Relaxed surfaces of TeS2Be3 (Cmc21)

Miller indices refer to the conventional cell with roughly a = 10.9 Å, b = 6.3 Å, c = 6.0 Å. A slab's termination, or an adsorbate's site, needn't be the most stable one. Unless it was free, the lattice is the bulk crystal's, which may come from another functional.

A (110) slab (12 Be, 8 S and 4 Te atoms), relaxed in r2SCAN+rVV10:
24
Lattice="5.9493 0 0 0 6.2541 0 0 0 23.291" pbc="T T F"
Te 3.731 2.015 6.902
S 0.77 4.242 7.16
Be 2.725 4.037 7.578
Be 5.927 2.445 7.659
Be 5.898 5.313 8.742
S 3.741 5.253 8.881
S 0.751 1.033 8.982
Be 2.931 0.985 8.989
Be 3.174 4.064 10.551
S 3.733 2.024 10.702
Te 0.779 4.168 10.728
Be 5.883 1.895 10.779
Be 2.908 1.253 12.512
S 0.758 1.123 12.589
Te 3.754 5.233 12.563
Be 0.2 5.338 12.74
S 3.726 2.115 14.309
Be 5.906 2.163 14.302
S 0.766 4.149 14.41
Be 2.924 4.089 14.549
Be 2.953 0.702 15.632
Be 5.7 5.365 15.713
S 3.745 5.16 16.131
Te 0.756 1.132 16.389

A (100) slab (12 Be, 8 S and 4 Te atoms), relaxed in r2SCAN+rVV10 with the first 8 atoms held:
24
Lattice="5.9493 0 0 0 6.2334 0 0 0 23.242" pbc="T T F"
Be 3.139 1.844 10.69
Te 0.748 2.037 10.69
Te 3.723 4.197 10.69
Be 0.164 4.389 10.69
S 3.703 1.002 12.552
S 0.728 5.231 12.552
Be 5.85 0.949 12.678
Be 2.876 5.284 12.678
S 0.767 2.143 7.107
S 3.742 4.091 7.107
Be 2.734 2.401 7.597
Be 5.709 3.833 7.597
Be 5.881 0.988 8.641
Be 2.906 5.246 8.641
S 3.712 0.986 8.778
S 0.737 5.247 8.778
S 0.735 2.095 14.237
Be 2.91 2.138 14.212
S 3.709 4.139 14.237
Be 5.884 4.095 14.212
Be 5.894 0.905 15.699
Be 2.92 5.328 15.699
Te 3.679 1.232 16.354
Te 0.704 5.002 16.354

A (010) slab (24 Be, 16 S and 8 Te atoms), relaxed in r2SCAN+rVV10:
48
Lattice="5.9493 0 0 0 10.8444 0 0 0 24.829" pbc="T T F"
Te 3.672 0 6.972
S 3.712 3.582 7.182
S 3.712 7.263 7.182
Be 5.613 3.426 7.637
Be 5.613 7.419 7.637
Be 5.839 0 7.794
Be 3.234 5.422 8.029
Te 0.817 5.422 8.116
S 0.749 1.818 8.288
Be 2.98 1.955 8.252
Be 2.98 8.889 8.252
S 0.749 9.027 8.288
S 3.729 1.847 10.28
Be 5.866 1.967 10.281
Be 5.866 8.877 10.281
S 3.729 8.997 10.28
Te 3.753 5.422 10.414
Be 0.193 5.422 10.55
Be 3.174 0 11.118
Te 0.786 0 11.358
S 0.764 3.552 11.393
S 0.764 7.292 11.393
Be 2.918 3.424 11.463
Be 2.918 7.42 11.463
Be 5.893 3.424 13.366
S 3.739 3.552 13.436
S 3.739 7.292 13.436
Be 5.893 7.42 13.366
Te 3.761 0 13.471
Be 0.2 0 13.71
Be 3.168 5.422 14.279
Te 0.778 5.422 14.415
S 0.755 1.847 14.549
Be 2.892 1.967 14.548
Be 2.892 8.877 14.548
S 0.755 8.997 14.549
S 3.724 1.818 16.541
S 3.724 9.027 16.541
Be 0.005 1.955 16.577
Be 0.005 8.889 16.577
Te 3.791 5.422 16.713
Be 0.26 5.422 16.8
Be 2.864 0 17.035
Be 2.638 3.426 17.192
Be 2.638 7.419 17.192
S 0.738 3.582 17.647
S 0.738 7.263 17.647
Te 0.698 0 17.857

A (310) slab (24 Be, 16 S and 8 Te atoms), relaxed in r2SCAN+rVV10:
48
Lattice="5.9493 0 0 0 10.8085 0 0 0 24.9176" pbc="T T F"
Te 0.677 7.166 6.914
S 0.73 0.104 7.203
S 0.755 3.584 7.302
Be 2.844 6.98 7.605
Be 2.63 0.221 7.663
Be 2.667 3.581 7.851
Be 0.003 1.824 8.097
S 3.735 1.847 8.22
Te 3.779 9.051 8.235
Be 0.015 5.259 8.287
S 3.726 5.297 8.319
Be 0.256 9.182 8.271
Be 3.159 1.623 10.302
S 0.756 5.469 10.315
Be 2.89 5.554 10.3
Te 0.768 1.768 10.408
S 0.765 9.002 10.383
Be 2.904 8.996 10.557
Be 5.894 7.218 11.168
S 3.74 7.194 11.323
S 3.739 10.748 11.433
Te 3.759 3.639 11.48
Be 0.206 3.814 11.545
Be 5.894 10.616 11.52
Be 2.919 0.168 13.397
Be 3.18 6.97 13.373
Te 0.785 7.146 13.438
S 0.764 0.036 13.485
S 0.765 3.591 13.595
Be 2.919 3.567 13.75
Be 5.879 1.789 14.36
S 3.739 1.782 14.534
Te 3.742 9.017 14.509
Be 5.864 5.231 14.617
S 3.73 5.316 14.603
Be 0.185 9.162 14.616
Be 3.231 1.602 16.646
S 0.751 5.488 16.598
Be 2.989 5.526 16.63
Te 0.805 1.734 16.683
S 0.76 8.938 16.697
Be 2.978 8.961 16.82
Be 5.641 7.204 17.066
Be 5.818 3.805 17.313
Be 5.604 10.564 17.254
S 3.73 7.2 17.616
S 3.705 10.681 17.715
Te 3.651 3.618 18.004
